Relaxed crystal structures

PbBi3 (Im-3m), relaxed in r2SCAN+rVV10:
{"group": "Im-3m", "cell": {"a": 6.449}, "sites": [["Pb", "2a", 0, 0, 0], ["Bi", "6b", 0, 0.5, 0.5]]}

TlBi3 (Im-3m), relaxed in r2SCAN+rVV10:
{"group": "Im-3m", "cell": {"a": 6.403}, "sites": [["Tl", "2a", 0, 0, 0], ["Bi", "6b", 0, 0.5, 0.5]]}

PbBi3 (R-3m), relaxed in r2SCAN+rVV10:
{"group": "R-3m", "cell": {"a": 4.56, "c": 22.327}, "sites": [["Pb", "3a", 0, 0, 0], ["Bi", "3b", 0, 0, 0.5], ["Bi", "6c", 0, 0, 0.25]]}

PbBi3 (P-3m1), no spin, relaxed in r2SCAN+rVV10:
{"group": "P-3m1", "cell": {"a": 4.51, "c": 22.972}, "sites": [["Pb", "1a", 0, 0, 0], ["Pb", "2d", "1/3", "2/3", 0.5799], ["Bi", "2d", "1/3", "2/3", 0.0851], ["Bi", "2d", "1/3", "2/3", 0.8352], ["Bi", "2c", 0, 0, 0.2535], ["Bi", "2d", "1/3", "2/3", 0.3319], ["Bi", "1b", 0, 0, 0.5]]}

Bi3Te (P-3m1), relaxed in r2SCAN+rVV10:
{"group": "P-3m1", "cell": {"a": 4.369, "c": 24.798}, "sites": [["Te", "1a", 0, 0, 0], ["Te", "2d", "1/3", "2/3", 0.8455], ["Bi", "2d", "1/3", "2/3", 0.0827], ["Bi", "2c", 0, 0, 0.2563], ["Bi", "2d", "1/3", "2/3", 0.328], ["Bi", "2d", "1/3", "2/3", 0.5798], ["Bi", "1b", 0, 0, 0.5]]}

Bi2Te (P-3m1), relaxed in r2SCAN+rVV10:
{"group": "P-3m1", "cell": {"a": 4.466, "c": 18.231}, "sites": [["Te", "1a", 0, 0, 0], ["Te", "2d", "1/3", "2/3", 0.7984], ["Bi", "2d", "1/3", "2/3", 0.1091], ["Bi", "2c", 0, 0, 0.3411], ["Bi", "2d", "1/3", "2/3", 0.4309]]}

PbBi3 (P-3m1), relaxed in r2SCAN+rVV10:
{"group": "P-3m1", "cell": {"a": 4.584, "c": 45.783}, "sites": [["Bi", "2d", "1/3", "2/3", 0.0174], ["Bi", "2c", 0, 0, 0.0676], ["Bi", "2d", "1/3", "2/3", 0.8976], ["Pb", "2d", "1/3", "2/3", 0.1515], ["Bi", "2c", 0, 0, 0.187], ["Pb", "2d", "1/3", "2/3", 0.7714], ["Bi", "2d", "1/3", "2/3", 0.2701], ["Pb", "2c", 0, 0, 0.3057], ["Bi", "2d", "1/3", "2/3", 0.6452], ["Bi", "2d", "1/3", "2/3", 0.3896], ["Bi", "2c", 0, 0, 0.44], ["Bi", "2d", "1/3", "2/3", 0.5253]]}

PbBi3 (C2/m), relaxed in r2SCAN+rVV10:
{"group": "C2/m", "cell": {"a": 24.755, "b": 4.688, "c": 4.729, "beta": 99.58}, "sites": [["Pb", "4i", 0.307, 0, 0.1318], ["Bi", "4i", 0.0677, 0, -0.0456], ["Bi", "4i", 0.1855, 0, 0.3105], ["Bi", "4i", 0.4373, 0, 0.4895]]}

PbBi3 (R-3m), relaxed in r2SCAN+rVV10:
{"group": "R-3m", "cell": {"a": 4.53, "c": 92.238}, "sites": [["Pb", "6c", 0, 0, 0.408], ["Pb", "6c", 0, 0, 0.7806], ["Bi", "6c", 0, 0, 0.3424], ["Bi", "6c", 0, 0, 0.0331], ["Bi", "6c", 0, 0, 0.7181], ["Bi", "6c", 0, 0, 0.094], ["Bi", "6c", 0, 0, 0.4696], ["Bi", "6c", 0, 0, 0.1552]]}

PbBi3 (R-3m), no spin, relaxed in r2SCAN+rVV10:
{"group": "R-3m", "cell": {"a": 4.484, "c": 95.256}, "sites": [["Pb", "6c", 0, 0, 0.7837], ["Pb", "6c", 0, 0, 0.1559], ["Bi", "6c", 0, 0, 0.342], ["Bi", "6c", 0, 0, 0.0336], ["Bi", "6c", 0, 0, 0.7178], ["Bi", "6c", 0, 0, 0.409], ["Bi", "6c", 0, 0, 0.0935], ["Bi", "6c", 0, 0, 0.4693]]}

PbBi3 (R3m), no spin, relaxed in r2SCAN+rVV10:
{"group": "R3m", "cell": {"a": 4.528, "c": 91.927}, "sites": [["Pb", "3a", 0, 0, 0], ["Pb", "3a", 0, 0, 0.4384], ["Pb", "3a", 0, 0, 0.8115], ["Pb", "3a", 0, 0, 0.1845], ["Bi", "3a", 0, 0, 0.6878], ["Bi", "3a", 0, 0, 0.3742], ["Bi", "3a", 0, 0, 0.0633], ["Bi", "3a", 0, 0, 0.749], ["Bi", "3a", 0, 0, 0.124], ["Bi", "3a", 0, 0, 0.4993], ["Bi", "3a", 0, 0, 0.8748], ["Bi", "3a", 0, 0, 0.5599], ["Bi", "3a", 0, 0, 0.2503], ["Bi", "3a", 0, 0, 0.9356], ["Bi", "3a", 0, 0, 0.6256], ["Bi", "3a", 0, 0, 0.3113]]}

PbBi3 (R-3m), relaxed in r2SCAN+D4:
{"group": "R-3m", "cell": {"a": 4.616, "c": 113.152}, "sites": [["Pb", "3a", 0, 0, 0], ["Pb", "6c", 0, 0, 0.6978], ["Pb", "6c", 0, 0, 0.1515], ["Bi", "6c", 0, 0, 0.3501], ["Bi", "6c", 0, 0, 0.0508], ["Bi", "6c", 0, 0, 0.3981], ["Bi", "6c", 0, 0, 0.7515], ["Bi", "6c", 0, 0, 0.0988], ["Bi", "6c", 0, 0, 0.452], ["Bi", "6c", 0, 0, 0.7994], ["Bi", "3b", 0, 0, 0.5]]}

PbBi3 (R-3m), relaxed in r2SCAN+D4:
{"group": "R-3m", "cell": {"a": 4.637, "c": 109.921}, "sites": [["Pb", "3a", 0, 0, 0], ["Pb", "6c", 0, 0, 0.4515], ["Pb", "6c", 0, 0, 0.1507], ["Bi", "6c", 0, 0, 0.3502], ["Bi", "6c", 0, 0, 0.6989], ["Bi", "6c", 0, 0, 0.0504], ["Bi", "6c", 0, 0, 0.3988], ["Bi", "6c", 0, 0, 0.7509], ["Bi", "6c", 0, 0, 0.0991], ["Bi", "6c", 0, 0, 0.7994], ["Bi", "3b", 0, 0, 0.5]]}

PbBi3 (R-3m), relaxed in r2SCAN+rVV10:
{"group": "R-3m", "cell": {"a": 4.513, "c": 93.464}, "sites": [["Pb", "6c", 0, 0, 0.0316], ["Pb", "6c", 0, 0, 0.404], ["Bi", "6c", 0, 0, 0.3429], ["Bi", "6c", 0, 0, 0.7183], ["Bi", "6c", 0, 0, 0.0942], ["Bi", "6c", 0, 0, 0.7788], ["Bi", "6c", 0, 0, 0.4699], ["Bi", "6c", 0, 0, 0.1544]]}
